Relaxed structures: amorphous Hf58Al42 oxynitride with 35% N

A learned potential made each cell by melting and quenching, and DFT then relaxed it at 0 K.

A cell of the glass, with its volume free (Al17Hf23N21O40), relaxed in r2SCAN+rVV10:
101
Lattice="10.6664 0 0 0 10.6664 0 0 0 10.6664" pbc="T T T"
O 9.918 9.649 0.238
Al 2.364 4 0.258
O 5.635 4.65 0.308
Al 9.784 5.357 0.309
Al 4.358 1.334 0.586
O 8.473 6.56 0.565
O 0.32 7.369 0.803
Hf 6.271 9.014 0.805
Hf 7.225 3.325 0.871
Hf 4.518 6.245 0.907
N 2.855 7.569 1.216
O 0.795 2.091 1.519
O 1.441 10.088 1.517
O 5.646 2.136 1.616
O 8.94 2.484 1.664
O 10.581 4.762 1.776
N 2.865 4.85 1.899
O 3.366 0.795 2.049
O 8.048 8.74 2.004
Hf 10.132 8.879 2.097
O 5.841 7.284 2.164
Hf 1.339 6.315 2.371
Hf 3.039 9.172 2.419
N 7.242 4.691 2.48
Hf 7.74 6.662 2.516
O 5.288 9.858 2.598
Al 10.335 3.135 2.691
Al 1.37 0.885 2.772
O 9.728 6.996 3.147
O 10.357 10.503 3.202
O 1.319 8.198 3.275
Hf 4.927 1.424 3.39
Al 2.958 4.36 3.664
O 0.807 2.228 3.919
O 6.882 1.912 4.092
N 3.835 2.827 4.207
N 1.292 5.33 4.211
O 3.985 8.35 4.215
Al 5.529 9.214 4.245
O 2.13 10.377 4.185
Hf 7.383 3.876 4.27
N 9.435 3.74 4.374
Hf 9.989 5.704 4.763
O 7.85 5.993 4.933
O 3.744 5.324 4.986
O 5.143 0.159 5.084
O 7.046 9.175 5.113
Hf 0.088 9.868 5.081
Al 2.745 9.019 5.219
Al 10.399 2.456 5.337
Hf 7.455 0.599 5.612
N 9.495 0.84 5.562
O 9.486 8.423 5.75
O 6.156 4.327 5.911
Hf 2.143 6.014 6.035
Hf 4.204 3.507 6.128
N 1.435 8.099 6.109
Al 7.014 5.795 6.557
N 0.003 5.83 6.698
Al 7.809 8.506 6.665
O 3.45 9.59 6.719
Al 4.504 0.36 6.787
O 0.921 10.553 6.832
O 6.349 7.378 7.018
N 6.81 1.759 7.085
Al 10.41 7.626 7.131
N 3.617 1.84 7.188
N 0.018 2.745 7.18
N 2.567 4.342 7.243
O 8.163 10.147 7.405
O 3.586 6.861 7.516
O 8.008 4.662 7.638
Al 1.862 9.202 7.611
Hf 9.958 0.81 7.694
O 8.712 7.493 7.903
O 5.546 10.116 7.909
Al 6.799 3.35 7.954
O 5.158 4.342 8.212
Hf 10.078 4.505 8.186
Hf 2.044 2.505 8.323
Al 3.661 5.324 8.325
Hf 4.719 8.333 8.423
N 0.319 8.583 8.708
Hf 6.936 0.547 8.998
N 0.814 1.023 9.276
N 2.797 8.983 9.261
O 8.869 1.255 9.366
O 10.467 6.118 9.499
N 6.509 2.529 9.648
Al 4.982 3.502 9.812
N 0.836 3.717 9.776
Hf 9.18 8.029 9.792
O 7.559 9.319 9.923
N 3.069 5.55 9.989
Hf 1.85 7.19 10.014
N 3.444 2.602 10.225
O 8.904 3.985 10.221
N 5.289 7.667 10.226
Hf 1.136 10.002 10.176
O 5.422 0.043 10.605
Hf 10.248 2.283 10.572

A cell of the glass, with its volume free (Al17Hf23N21O40), relaxed in r2SCAN+rVV10:
101
Lattice="10.6806 0 0 0 10.6806 0 0 0 10.6806" pbc="T T T"
N 0.373 0.743 0.12
O 5.264 6.408 0.095
O 10.431 4.082 0.406
N 7.314 4.587 0.523
O 2.628 5.426 0.64
Hf 5.256 8.376 0.599
O 2.207 2.776 0.686
Al 0.453 2.527 0.773
Hf 6.165 1.452 0.852
Al 8.999 5.034 0.866
O 8.17 0.441 1.029
Al 3.665 3.94 0.951
Al 3.088 1.217 1.075
N 7.276 7.951 1.073
O 0.791 6.975 1.331
O 3.42 8.287 1.547
N 5.668 10.258 1.671
O 4.351 2.208 1.794
Hf 6.555 5.98 1.932
Al 2.517 6.766 1.856
O 4.674 4.783 2.133
O 9.763 9.109 2.112
Hf 0.264 0.076 2.339
O 10.474 2.055 2.327
O 2.401 0.231 2.417
Al 10.112 7.317 2.421
Hf 7.669 9.597 2.415
O 6.787 2.407 2.509
N 8.852 5.949 2.482
O 5.435 7.69 2.931
Hf 4.418 9.565 3.372
Hf 5.101 3.295 3.488
N 2.589 6.16 3.566
O 2.06 2.881 3.774
N 6.403 5.2 3.881
O 8.141 0.415 3.958
Al 7.655 2.121 4.015
O 0.188 7.447 4.02
Al 2.42 1.138 4.141
O 4.22 1.096 4.079
Al 8.241 5.119 4.079
N 0.543 0.522 4.276
N 8.849 3.436 4.34
O 8.189 8.6 4.3
Hf 10.634 2.624 4.39
Hf 4.674 6.41 4.445
Al 2.324 4.578 4.533
O 5.882 9.995 4.697
Al 1.862 7.404 4.782
N 3.448 8.474 4.84
N 4.063 4.391 4.973
N 6.27 2.657 5.189
Al 7.58 9.946 5.42
O 0.872 4.148 5.53
Hf 9.609 7.858 5.549
O 8.556 6.027 5.604
O 2.544 0.472 5.838
Hf 5.205 1.011 5.908
O 2.24 6.21 6.13
O 1.037 8.537 6.056
Hf 0.359 0.15 6.306
Hf 5.493 4.185 6.424
O 5.574 6.385 6.36
N 10.179 1.981 6.456
N 7.221 0.713 6.673
Hf 2.961 9.348 6.715
N 9.396 9.612 6.725
O 6.915 8.755 6.889
O 4.442 2.499 7.191
Hf 8.289 2.334 7.346
Hf 0.634 3.487 7.408
O 9.919 6.972 7.438
O 4.543 10.452 7.45
Hf 8.405 5.63 7.574
Al 5.784 7.667 7.672
O 3.981 7.894 7.85
N 7.066 4.052 7.87
Hf 2.818 6.217 7.941
O 9.63 4.142 8.088
N 1.362 10.001 8.09
O 4.374 4.909 8.164
Hf 7.524 10.125 8.278
O 1.658 2.005 8.378
Hf 10.613 8.59 8.375
Hf 3.431 3.054 8.821
N 1.831 4.566 8.777
O 7.137 6.798 8.778
O 8.781 1.177 8.912
O 1.4 7.245 9.086
Al 4.788 10.594 9.169
O 5.731 9.004 9.34
Al 1.655 0.536 9.399
O 6.293 0.763 9.551
N 9.015 9.197 9.588
Hf 6.047 4.816 9.689
N 3.386 0.575 10.08
Al 8.188 7.624 10.198
N 4.808 3.302 10.276
Hf 0.869 5.698 10.305
O 9.451 6.332 10.259
Al 9.315 0.242 10.35

A cell of the glass, with its volume free (Al16Hf24N22O39), relaxed in r2SCAN+rVV10:
101
Lattice="10.5656 0 0 0 10.5656 0 0 0 10.5656" pbc="T T T"
Hf 2.687 7.717 0.036
O 2.85 2.198 0.405
O 0.857 4.059 0.45
N 5.118 3.952 0.646
Al 5.602 7.75 0.727
N 7.444 0.771 0.803
N 10.306 0.946 0.761
Hf 5.543 1.799 0.814
O 8.531 3.956 1.248
N 3.882 6.495 1.191
O 10.023 6.42 1.297
Hf 3.371 4.569 1.583
Hf 1.39 1.679 1.722
O 1.557 8.479 1.682
N 7.027 6.774 1.838
O 9.045 8.743 1.924
Hf 6.532 4.696 1.994
Hf 10.341 4.551 2.111
Al 10.551 7.875 2.072
Hf 8.82 0.251 2.186
O 4.957 8.483 2.241
O 4.753 0.722 2.526
O 6.239 2.701 2.506
O 2.238 0.2 2.819
O 1.669 5.322 2.771
O 2.977 2.845 3.04
Al 4.399 6.891 3.016
Al 7.692 8.12 2.969
O 0.299 2.759 3.105
O 4.724 5.057 3.077
Al 5.392 9.844 3.152
O 7.117 9.861 3.236
Al 1.891 9.059 3.414
O 8.515 1.779 3.474
Al 3.499 1.182 3.625
O 10.29 0.125 3.818
O 0.323 8.027 3.83
O 2.908 7.557 3.891
Al 7.04 2.5 3.998
O 9.881 5.383 4.005
O 7.163 4.319 4.106
Al 10.006 1.837 4.551
Hf 1.196 6.194 4.579
O 5.291 6.97 4.63
O 8.222 8.336 4.678
Al 2.827 3.303 4.798
O 4.929 9.634 4.843
Al 8.654 4.669 5.006
O 1.822 9.581 5.167
O 6.364 1.616 5.334
N 3.286 1.561 5.381
O 1.608 4.385 5.438
Hf 10.258 9.479 5.469
O 9.041 3.059 5.619
Hf 5.748 5.257 5.703
Hf 6.787 10.031 5.728
N 4.15 4.058 5.772
Hf 3.759 7.91 5.886
O 8.69 0.251 5.957
O 0.526 1.64 6.079
N 7.893 5.761 6.223
Al 8.161 7.505 6.215
N 1.97 6.885 6.401
O 9.893 7.676 6.455
Hf 2.227 0.355 6.754
Hf 4.791 2.246 6.845
N 6.935 8.539 7.114
N 6.538 3.635 7.239
Hf 2.877 5.085 7.216
N 4.675 6.356 7.177
Hf 7.914 1.921 7.255
O 3.536 9.236 7.326
O 0.536 9.677 7.436
O 6.333 0.578 7.515
Al 0.265 2.684 7.557
O 1.172 4.109 8.045
Hf 8.294 4.937 8.045
N 3.639 1.023 8.093
Hf 0.575 7.564 8.099
N 9.247 3.134 8.412
N 3.807 3.622 8.479
Hf 5.898 7.44 8.485
O 1.176 1.54 8.615
N 8.823 0.599 8.859
N 9.777 6.066 8.922
Al 3.829 9.942 9.052
Al 2.809 2.24 9.178
Hf 5.623 4.153 9.205
N 1.928 6.408 9.259
N 6.978 5.836 9.38
Al 0.696 5.047 9.499
Hf 0.077 10.44 9.466
Hf 6.984 10.398 9.495
N 6.716 2.478 9.644
N 4.49 8.235 9.748
O 2.14 9.616 9.712
O 10.111 8.496 9.776
O 5.032 0.221 10.169
N 7.072 8.466 10.164
Hf 8.625 2.301 10.327
Hf 8.548 7.091 10.457

A cell of the glass, with its volume free (Al17Hf23N21O40), relaxed in r2SCAN+rVV10:
101
Lattice="10.6822 0 0 0 10.6822 0 0 0 10.6822" pbc="T T T"
Hf 0.335 7.605 0.087
Hf 4.148 6.873 0.329
N 9.028 6.91 0.357
O 5.009 10.275 0.499
Al 3.437 0.424 0.639
N 4.656 4.942 0.715
Hf 3.251 3.424 0.828
O 7.179 4.081 0.89
Hf 8.599 2.569 1.086
O 6.237 7.14 1.131
O 2.449 9.683 1.09
N 9.191 0.516 1.152
Hf 0.66 0.219 1.309
N 9.754 4.544 1.545
Al 6.201 5.33 1.683
O 3.743 1.691 1.889
Al 9.408 6.313 2.034
O 0.33 7.352 2.108
O 3.865 7.754 2.14
Hf 5.739 8.921 2.321
O 2.22 4.099 2.396
O 0.282 1.868 2.571
Al 2.754 9.117 2.796
Al 8.488 0.38 2.852
O 7.33 9.818 2.851
Hf 0.267 3.848 2.977
O 7.994 2.103 3.123
O 4.274 10.061 3.173
O 1.324 10.183 3.166
O 6.514 5.328 3.328
O 8.924 6.852 3.597
Hf 4.099 1.292 4.003
O 9.642 0.24 4.123
Al 0.689 0.869 4.102
O 4.474 3.312 4.08
O 5.893 7.933 4.075
N 0.885 5.401 4.246
Hf 0.337 7.387 4.214
O 2.079 2.178 4.394
O 2.432 8.089 4.368
Hf 2.739 4.404 4.615
Al 5.613 4.604 4.575
O 9.776 3.581 4.716
Al 4.262 7.521 4.726
Al 8.218 2.702 4.823
N 4.213 5.738 5.23
Hf 7.781 7.65 5.161
O 3.18 0.23 5.414
O 5.628 1.042 5.447
N 9.705 8.435 5.419
N 6.805 3.668 5.623
O 0.705 0.405 5.822
Hf 0.07 4.838 6.134
Hf 9.531 10.314 6.092
O 8.642 1.593 6.169
O 7.485 9.458 6.248
O 0.75 6.853 6.323
N 1.861 3.922 6.437
O 8.953 6.174 6.363
N 4.265 8.402 6.379
Hf 2.112 1.796 6.538
O 6.558 6.596 6.528
Al 5.822 2.419 6.646
Hf 2.226 8.379 6.788
Hf 4.54 10.418 6.865
Hf 7.514 4.896 7.197
N 4.057 2.037 7.257
Hf 4.712 6.442 7.396
Al 9.964 7.465 7.368
O 9.403 4.076 7.587
O 0.297 8.987 7.621
N 2.733 10.102 7.939
O 2.754 6.764 7.955
Al 7.562 9.626 8.014
N 0.616 1.763 8.067
Hf 9.123 2.072 8.138
O 7.033 2.759 8.084
N 5.054 4.59 8.185
O 8.366 8.01 8.308
O 6.021 10.513 8.372
N 9.006 0.044 8.461
Al 3.703 3.356 8.499
Hf 0.967 10.532 8.777
Al 1.801 5.733 9.049
N 0.046 6.307 8.953
N 7.516 5.343 9.261
O 5.254 7.329 9.327
Al 0.943 2.641 9.649
N 2.228 3.998 9.59
Hf 6.176 3.628 9.815
Hf 7.315 7.309 9.926
O 4.469 2.504 10.002
Hf 9.419 5.021 9.958
Al 6.234 0.207 10.113
N 9.783 2.919 10.063
O 7.396 9.476 10.251
Al 9.024 10.216 10.298
N 0.053 9.539 10.442
O 7.048 1.736 10.535
O 2.213 6.726 10.537
N 1.814 1.283 10.625

A cell of the glass, with its volume free (Al17Hf22N21O38), relaxed in r2SCAN+rVV10:
98
Lattice="10.5527 0 0 0 10.5527 0 0 0 10.5527" pbc="T T T"
O 7.243 0.206 0.017
O 5.419 8.739 0.029
Hf 7.056 5.096 0.082
Hf 9.177 0.803 0.169
Hf 9.965 3.807 0.224
N 3.331 5.283 0.445
O 6.148 3.275 0.51
O 4.502 1.071 0.702
Hf 7.271 8.917 0.928
O 0.757 5.066 1.006
N 2.23 10.408 1.027
Hf 4.116 9.633 1.509
N 9.945 9.984 1.554
O 9.788 2.283 1.747
N 2.259 2.586 1.722
N 8.297 4.403 1.712
Al 4.281 6.189 1.7
O 6.06 6.164 1.655
O 1.012 7.76 1.672
Al 2.113 4.427 2.011
O 8.432 7.712 2.125
Hf 0.88 1.104 2.176
Al 3.827 1.832 2.186
O 3.699 7.793 2.164
Al 6.475 3.25 2.299
O 6.231 9.745 2.4
Al 10.062 8.33 2.495
O 7.397 1.817 2.859
O 4.843 2.976 2.915
O 3.864 0.36 3.148
O 3.398 5.394 3.061
Hf 7.72 6.016 3.053
Hf 8.994 3.064 3.53
Hf 2.07 7.361 3.488
O 1.032 4.493 3.576
Al 6.999 0.211 3.694
O 6.529 4.432 3.749
N 0.239 1.795 4.122
N 10.515 7.462 4.093
O 2.19 9.17 4.196
O 9.169 4.921 4.381
N 8.427 9.965 4.541
Hf 4.525 4.224 4.581
O 4.888 8.707 4.65
Al 1.306 3.186 4.739
Al 4.198 10.288 4.776
N 7.557 6.942 4.864
O 5.808 0.679 4.993
Al 0.369 5.718 5.131
O 2.964 2.906 5.161
O 2.127 6.291 5.271
Hf 9.601 0.818 5.487
N 8.242 2.377 5.47
Hf 9.217 8.275 5.501
Al 8.354 5.59 5.822
N 4.859 5.85 5.899
Hf 5.904 7.65 5.886
Al 1.73 9.428 5.867
Al 6.531 1.946 6.029
O 0.658 4.102 6.13
N 3.162 0.058 6.288
N 5.197 3.196 6.289
N 10.543 9.711 6.416
N 9.816 6.395 6.617
Al 3.195 6.632 6.766
Hf 3.674 1.92 7.04
O 7.533 4.619 6.98
O 2.153 8.142 6.99
Al 5.757 4.749 7.156
O 9.905 1.522 7.495
N 7.477 7.813 7.55
N 4.624 7.892 7.566
Al 1.452 4.119 7.713
Hf 8.462 2.899 7.804
N 6.812 1.802 7.89
Al 0.109 0.023 8.042
O 2.032 2.465 7.971
N 2.752 5.392 8.157
Hf 3.294 9.323 8.217
Hf 9.072 6.773 8.49
O 4.296 0.554 8.725
Hf 5.993 7.52 8.931
N 1.664 10.411 8.946
N 5.702 5.38 8.96
O 0.469 4.483 9.106
O 4.167 2.909 9.239
Al 4.038 4.678 9.405
O 8.64 4.948 9.395
O 9.713 9.957 9.406
O 0.046 7.381 9.612
Hf 5.875 1.666 9.73
O 8.519 2.528 9.835
O 2.606 8.032 9.839
Hf 1.706 6.126 9.933
Hf 2.512 1.444 10.015
O 7.629 7.187 10.249
O 0.494 1.862 10.366
Hf 0.917 9.131 10.509

A cell of the glass, with its volume free (Al17Hf23N21O40), relaxed in r2SCAN+rVV10:
101
Lattice="10.7335 0 0 0 10.7335 0 0 0 10.7335" pbc="T T T"
N 0.474 4.832 0.065
O 4.864 2.937 0.167
O 7.25 3.588 0.445
Al 4.144 6.621 0.396
O 2.368 7.013 0.377
Al 1.985 0.541 0.772
N 5.135 8.133 0.767
N 5.739 0.208 0.906
Hf 0.1 3.1 0.873
O 8.591 9.144 1.042
O 5.249 5.43 1.233
Al 1.139 5.981 1.191
O 7.784 6.608 1.157
N 0.303 10.489 1.172
O 2.951 9.814 1.42
N 1.852 2.193 1.551
O 8.368 1.684 1.659
O 0.077 7.285 1.674
Al 5.031 3.645 1.828
Al 8.008 3.415 2.059
Al 4.295 8.884 2.235
Al 6.557 6.042 2.3
Hf 1.142 8.957 2.275
O 9.69 3.807 2.423
Hf 8.956 7.503 2.558
Hf 9.09 0.022 2.712
N 1.491 5.091 2.746
Al 5.82 0.417 2.758
O 3.307 7.485 2.778
O 5.47 2.167 2.857
N 6.87 4.373 3.12
N 4.023 4.253 3.33
Hf 2.288 3.016 3.359
Al 3.003 5.808 3.428
O 9.953 9.021 3.374
N 7.332 10.467 3.543
Al 10.693 4.707 3.658
N 7.118 7.207 3.683
N 4.71 9.85 3.799
O 9.524 5.978 3.997
N 1.671 9.537 4.091
Al 5.521 3.478 4.27
O 10.002 0.67 4.469
N 0.652 3.359 4.728
O 3.023 1.888 4.814
Hf 3.23 8.499 4.817
Hf 7.664 5.546 4.908
Hf 6.7 9.045 4.881
O 2.944 6.478 5.037
Al 0.494 10.282 5.259
O 5.652 2.192 5.546
O 8.19 3.6 5.597
O 5.793 4.834 5.561
O 5.168 7.671 5.602
Hf 4.312 0.531 5.728
Hf 9.787 2.394 5.655
Al 4.33 5.795 5.958
O 8.288 9.175 6.279
O 1.122 0.775 6.411
O 3.205 4.41 6.458
N 5.902 10.175 6.502
Hf 1.97 2.776 6.584
O 8.065 6.558 6.603
O 0.338 9.103 6.623
N 3.25 9.547 6.576
O 8.409 1.44 7.233
Hf 6.689 2.815 7.178
Hf 9.577 7.997 7.344
O 3.464 1.413 7.38
N 10.654 2.989 7.369
Hf 4.777 8.458 7.529
O 4.278 6.466 7.566
Hf 7.415 10.317 7.913
Hf 1.825 10.297 8.039
O 5.078 3.703 8.24
Al 3.286 5.073 8.233
Al 8.059 5.798 8.218
O 9.8 6.102 8.327
O 7.624 4.114 8.387
O 1.744 6.076 8.431
Al 9.729 1.748 8.524
O 6.218 1.484 8.75
N 2.256 3.48 8.693
O 0.078 0.385 8.818
Hf 0.354 4.522 8.82
N 8.62 8.774 8.933
O 3.287 8.58 9.049
N 5.946 9.349 9.078
Hf 3.735 2.285 9.237
N 6.802 6.447 9.344
O 0.695 8.702 9.27
Al 1.946 7.485 9.42
O 8.467 0.597 9.723
N 2.833 0.467 9.829
Hf 6.005 4.652 9.829
O 4.074 5.451 9.84
O 9.965 2.811 9.88
Hf 9.935 9.858 10.197
Hf 7.131 8.095 10.416
Hf 4.477 9.875 10.388
Hf 6.925 1.535 10.716
